Relaxed structures: F-43m CdTe(100) on Fm-3m GeTe(100)

4 cells of CdTe(100) on 5 of GeTe(100), with [01-1] along [01-3]; the film is strained by +1.8% and +1.8% in the plane and −2.6% along its normal. The learned potential PET-MAD placed the film on the substrate, for up to three pairs of terminations. DFT then relaxed up to 6 Å on each side of the interface, with the rest of the substrate held and the rest of the film rigid, and the same atoms of each slab alone.

The interface (28 Cd, 40 Ge and 68 Te atoms), relaxed in r2SCAN+rVV10:
136
Lattice="4.2036 8.4071 0 -8.4071 4.2036 0 0 0 57.6" pbc="T T F"
Te -4.203 4.084 7.124
Te 0.001 4.084 7.124
Te -4.203 8.287 7.124
Te 0.001 8.288 7.124
Te -4.203 12.491 7.124
Ge -2.101 2.268 7.296
Ge -6.304 6.472 7.296
Ge -2.101 6.472 7.296
Ge 2.103 6.472 7.296
Ge -2.101 10.676 7.296
Ge -0.004 0.092 9.959
Ge -4.208 4.295 9.959
Ge -0.004 4.295 9.959
Ge -4.208 8.499 9.959
Ge -0.004 8.499 9.959
Te -2.101 2.001 10.078
Te -6.305 6.205 10.078
Te -2.101 6.205 10.078
Te 2.102 6.205 10.078
Te -2.101 10.408 10.078
Te 0 0 13.101
Ge -2.102 2.102 13.101
Te -4.204 4.204 13.101
Te 0 4.204 13.101
Ge -6.305 6.305 13.101
Ge -2.102 6.305 13.101
Ge 2.102 6.305 13.101
Te -4.204 8.407 13.101
Te 0 8.407 13.101
Ge -2.102 10.509 13.101
Ge 0 0 16.073
Te -2.102 2.102 16.073
Ge -4.204 4.204 16.073
Ge 0 4.204 16.073
Te -6.305 6.305 16.073
Te -2.102 6.305 16.073
Te 2.102 6.305 16.073
Ge -4.204 8.407 16.073
Ge 0 8.407 16.073
Te -2.102 10.509 16.073
Te 0 0 19.046
Ge -2.102 2.102 19.046
Te -4.204 4.204 19.046
Te 0 4.204 19.046
Ge -6.305 6.305 19.046
Ge -2.102 6.305 19.046
Ge 2.102 6.305 19.046
Te -4.204 8.407 19.046
Te 0 8.407 19.046
Ge -2.102 10.509 19.046
Ge 0 0 22.018
Te -2.102 2.102 22.018
Ge -4.204 4.204 22.018
Ge 0 4.204 22.018
Te -6.305 6.305 22.018
Te -2.102 6.305 22.018
Te 2.102 6.305 22.018
Ge -4.204 8.407 22.018
Ge 0 8.407 22.018
Te -2.102 10.509 22.018
Ge 2.126 6.42 25.034
Ge -2.086 2.182 25.142
Te -4.214 4.14 25.071
Te -0.007 4.164 25.063
Ge -6.292 6.436 25.144
Ge -2.146 6.44 25.132
Te -4.226 8.384 25.084
Te -0.02 8.363 25.075
Ge -2.13 10.612 25.078
Te -4.202 12.566 25.063
Ge -4.167 4.44 27.849
Ge -0.044 4.379 27.836
Te -2.089 2.063 27.92
Te -2.139 6.279 27.936
Ge 0.019 8.586 27.871
Ge 0.042 0.196 27.987
Te -6.3 6.3 27.955
Te 2.072 6.305 27.981
Ge -4.278 8.565 28.14
Te -2.136 10.402 28.056
Cd -5.27 3.322 30.542
Cd 1.339 5.722 30.839
Te -7.58 4.639 31.217
Te -4.763 8.54 31.257
Te -2.873 2.41 31.427
Te -1.043 6.826 31.413
Cd -6.223 6.579 32.851
Cd -4.046 10.843 32.886
Cd -1.988 4.621 32.971
Cd 0.162 8.812 33.047
Te 0.152 3.513 34.5
Te -4.13 5.627 34.528
Te 2.28 7.675 34.539
Te -1.996 9.838 34.556
Cd -0.924 1.41 36.113
Cd -5.128 3.511 36.113
Cd 1.178 5.613 36.113
Cd -3.026 7.715 36.113
Te -3.026 2.461 37.702
Te -7.229 4.562 37.702
Te -0.924 6.664 37.702
Te -5.128 8.766 37.702
Cd -1.975 4.562 39.292
Cd -6.178 6.664 39.292
Cd 0.127 8.766 39.292
Cd -4.077 10.868 39.292
Te 0.127 3.511 40.882
Te -4.077 5.613 40.882
Te 2.229 7.715 40.882
Te -1.975 9.817 40.882
Cd -0.924 1.41 42.471
Cd -5.128 3.511 42.471
Cd 1.178 5.613 42.471
Cd -3.026 7.715 42.471
Te -3.026 2.461 44.061
Te -7.229 4.562 44.061
Te -0.924 6.664 44.061
Te -5.128 8.766 44.061
Cd -1.975 4.562 45.65
Cd -6.178 6.664 45.65
Cd 0.127 8.766 45.65
Cd -4.077 10.868 45.65
Te 0.114 3.519 47.235
Te -4.065 5.607 47.235
Te 2.241 7.709 47.235
Te -1.988 9.824 47.235
Cd -0.929 1.411 48.845
Cd -5.128 3.512 48.846
Cd 1.177 5.614 48.846
Cd -3.031 7.716 48.845
Te -3.153 2.214 50.488
Cd -1.974 4.572 50.483
Te -7.101 4.827 50.48
Te -0.796 6.929 50.48
Te -5.255 8.519 50.488
Cd -4.076 10.878 50.483

The strained slab of F-43m CdTe(100) alone (28 Cd and 28 Te atoms), relaxed in r2SCAN+rVV10:
56
Lattice="4.2036 8.4071 0 -8.4071 4.2036 0 0 0 33.6" pbc="T T F"
Te -2.777 2.341 7.194
Cd -5.145 3.521 7.182
Te -7.51 4.708 7.196
Cd 1.16 5.622 7.181
Te -1.204 6.809 7.196
Te -4.879 8.646 7.194
Cd -1.99 4.574 8.831
Cd -6.192 6.676 8.832
Cd 0.113 8.778 8.832
Cd -4.092 10.879 8.831
Te 0.12 3.538 10.445
Te -4.098 5.611 10.446
Te 2.208 7.713 10.445
Te -1.982 9.844 10.445
Cd -0.936 1.421 12.028
Cd -5.139 3.522 12.028
Cd 1.166 5.624 12.028
Cd -3.037 7.726 12.028
Te -3.038 2.472 13.618
Te -7.241 4.573 13.618
Te -0.936 6.675 13.618
Te -5.139 8.777 13.618
Cd -1.987 4.573 15.208
Cd -6.19 6.675 15.208
Cd 0.115 8.777 15.208
Cd -4.088 10.879 15.208
Te 0.115 3.522 16.797
Te -4.088 5.624 16.797
Te 2.217 7.726 16.797
Te -1.987 9.828 16.797
Cd -0.936 1.421 18.387
Cd -5.139 3.522 18.387
Cd 1.166 5.624 18.387
Cd -3.037 7.726 18.387
Te -3.038 2.472 19.977
Te -7.241 4.573 19.977
Te -0.936 6.675 19.977
Te -5.139 8.777 19.977
Cd -1.987 4.573 21.566
Cd -6.19 6.675 21.566
Cd 0.115 8.777 21.566
Cd -4.088 10.879 21.566
Te 0.102 3.53 23.151
Te -4.077 5.618 23.15
Te 2.229 7.72 23.15
Te -2 9.835 23.151
Cd -0.941 1.422 24.76
Cd -5.14 3.523 24.762
Cd 1.166 5.625 24.762
Cd -3.042 7.727 24.76
Te -3.164 2.225 26.403
Cd -1.986 4.583 26.398
Te -7.113 4.838 26.396
Te -0.808 6.94 26.396
Te -5.266 8.531 26.403
Cd -4.088 10.889 26.398

The interface (28 Cd, 40 Ge and 68 Te atoms), relaxed in r2SCAN+rVV10:
136
Lattice="4.2036 8.4071 0 -8.4071 4.2036 0 0 0 60.48" pbc="T T F"
Te -4.203 4.084 6.879
Te 0.001 4.084 6.879
Te -4.203 8.287 6.879
Te 0.001 8.288 6.879
Te -4.203 12.491 6.879
Ge -2.101 2.268 7.051
Ge -6.304 6.472 7.051
Ge -2.101 6.472 7.051
Ge 2.103 6.472 7.051
Ge -2.101 10.676 7.051
Ge -0.004 0.092 9.714
Ge -4.208 4.295 9.714
Ge -0.004 4.295 9.714
Ge -4.208 8.499 9.714
Ge -0.004 8.499 9.714
Te -2.101 2.001 9.833
Te -6.305 6.205 9.833
Te -2.101 6.205 9.833
Te 2.102 6.205 9.833
Te -2.101 10.408 9.833
Te 0 0 12.856
Ge -2.102 2.102 12.856
Te -4.204 4.204 12.856
Te 0 4.204 12.856
Ge -6.305 6.305 12.856
Ge -2.102 6.305 12.856
Ge 2.102 6.305 12.856
Te -4.204 8.407 12.856
Te 0 8.407 12.856
Ge -2.102 10.509 12.856
Ge 0 0 15.828
Te -2.102 2.102 15.828
Ge -4.204 4.204 15.828
Ge 0 4.204 15.828
Te -6.305 6.305 15.828
Te -2.102 6.305 15.828
Te 2.102 6.305 15.828
Ge -4.204 8.407 15.828
Ge 0 8.407 15.828
Te -2.102 10.509 15.828
Te 0 0 18.8
Ge -2.102 2.102 18.8
Te -4.204 4.204 18.8
Te 0 4.204 18.8
Ge -6.305 6.305 18.8
Ge -2.102 6.305 18.8
Ge 2.102 6.305 18.8
Te -4.204 8.407 18.8
Te 0 8.407 18.8
Ge -2.102 10.509 18.8
Ge 0 0 21.773
Te -2.102 2.102 21.773
Ge -4.204 4.204 21.773
Ge 0 4.204 21.773
Te -6.305 6.305 21.773
Te -2.102 6.305 21.773
Te 2.102 6.305 21.773
Ge -4.204 8.407 21.773
Ge 0 8.407 21.773
Te -2.102 10.509 21.773
Te -4.204 4.131 24.792
Te 0.011 4.136 24.809
Ge -2.103 6.396 24.833
Te -4.199 8.349 24.808
Te 0.002 8.343 24.818
Te -4.202 12.555 24.824
Ge -2.093 2.185 24.947
Ge -6.299 6.397 24.907
Ge -2.113 10.606 24.94
Ge 2.119 6.416 24.95
Ge -4.214 4.363 27.564
Ge 0.022 4.362 27.584
Te -2.106 6.205 27.62
Ge -4.175 8.569 27.611
Ge -0.001 8.556 27.612
Ge -0.008 0.204 27.689
Te -6.285 6.266 27.747
Te -2.121 2.045 27.805
Te 2.116 6.242 27.825
Te -2.097 10.447 27.797
Te -7.756 4.705 30.786
Te -2.005 7.524 30.788
Cd 0.849 2.441 32.666
Cd -2.716 5.831 32.748
Cd 3.446 7.744 32.764
Cd -1.28 8.999 32.903
Te -0.916 4.095 34.141
Te -5.135 6.234 34.191
Te 1.152 8.35 34.253
Te -3.12 10.474 34.393
Cd -1.963 2.041 35.843
Cd 0.151 6.174 35.821
Cd -6.122 4.165 35.853
Cd -4.108 8.271 35.862
Te 0.138 0.963 37.429
Te -4.065 3.065 37.429
Te 2.24 5.166 37.429
Te -1.963 7.268 37.429
Cd 1.189 3.065 39.018
Cd -3.014 5.166 39.018
Cd 3.291 7.268 39.018
Cd -0.912 9.37 39.018
Te -0.912 4.116 40.608
Te -5.116 6.217 40.608
Te 1.189 8.319 40.608
Te -3.014 10.421 40.608
Cd -1.963 2.014 42.198
Cd -6.167 4.116 42.198
Cd 0.138 6.217 42.198
Cd -4.065 8.319 42.198
Te 0.138 0.963 43.787
Te -4.065 3.065 43.787
Te 2.24 5.166 43.787
Te -1.963 7.268 43.787
Cd 1.189 3.065 45.377
Cd -3.014 5.166 45.377
Cd 3.291 7.268 45.377
Cd -0.912 9.37 45.377
Te -0.912 4.116 46.966
Te -5.116 6.217 46.966
Te 1.189 8.319 46.966
Te -3.014 10.421 46.966
Cd -1.954 2.035 48.543
Cd -6.176 4.093 48.548
Cd 0.13 6.195 48.548
Cd -4.056 8.341 48.543
Te 0.142 0.978 50.152
Te -4.058 3.073 50.156
Te 2.247 5.175 50.156
Te -1.959 7.283 50.152
Cd -3.566 5.465 51.613
Cd -6.661 7.008 51.62
Cd 2.739 7.567 51.613
Cd -0.355 9.11 51.62
Te -5.147 6.166 53.669
Te 1.158 8.268 53.669

The strained slab of F-43m CdTe(100) alone (28 Cd and 28 Te atoms), relaxed in r2SCAN+rVV10:
56
Lattice="4.2036 8.4071 0 -8.4071 4.2036 0 0 0 36" pbc="T T F"
Te 0.115 0.937 6.524
Te -1.986 7.241 6.523
Cd 0.907 2.472 8.564
Cd -2.745 5.69 8.565
Cd 3.557 7.792 8.564
Cd -1.197 8.779 8.564
Te -0.921 4.081 10.043
Te -5.125 6.182 10.048
Te 1.179 8.285 10.048
Te -3.025 10.387 10.043
Cd -1.99 1.991 11.647
Cd -6.158 4.069 11.648
Cd 0.148 6.171 11.648
Cd -4.092 8.296 11.647
Te 0.129 0.927 13.232
Te -4.074 3.028 13.232
Te 2.231 5.13 13.232
Te -1.973 7.232 13.232
Cd 1.18 3.028 14.821
Cd -3.023 5.13 14.821
Cd 3.282 7.232 14.821
Cd -0.922 9.334 14.821
Te -0.922 4.079 16.411
Te -5.125 6.181 16.411
Te 1.18 8.283 16.411
Te -3.023 10.385 16.411
Cd -1.973 1.978 18
Cd -6.176 4.079 18
Cd 0.129 6.181 18
Cd -4.074 8.283 18
Te 0.129 0.927 19.59
Te -4.074 3.028 19.59
Te 2.231 5.13 19.59
Te -1.973 7.232 19.59
Cd 1.18 3.028 21.18
Cd -3.023 5.13 21.18
Cd 3.282 7.232 21.18
Cd -0.922 9.334 21.18
Te -0.922 4.079 22.769
Te -5.125 6.181 22.769
Te 1.18 8.283 22.769
Te -3.023 10.385 22.769
Cd -1.964 1.999 24.346
Cd -4.066 8.304 24.346
Cd -6.185 4.056 24.35
Cd 0.12 6.158 24.35
Te 0.133 0.942 25.955
Te -4.068 3.037 25.959
Te 2.238 5.139 25.959
Te -1.969 7.247 25.955
Cd -3.575 5.429 27.415
Cd -6.67 6.972 27.423
Cd 2.73 7.531 27.415
Cd -0.364 9.074 27.423
Te -5.156 6.13 29.472
Te 1.149 8.231 29.472
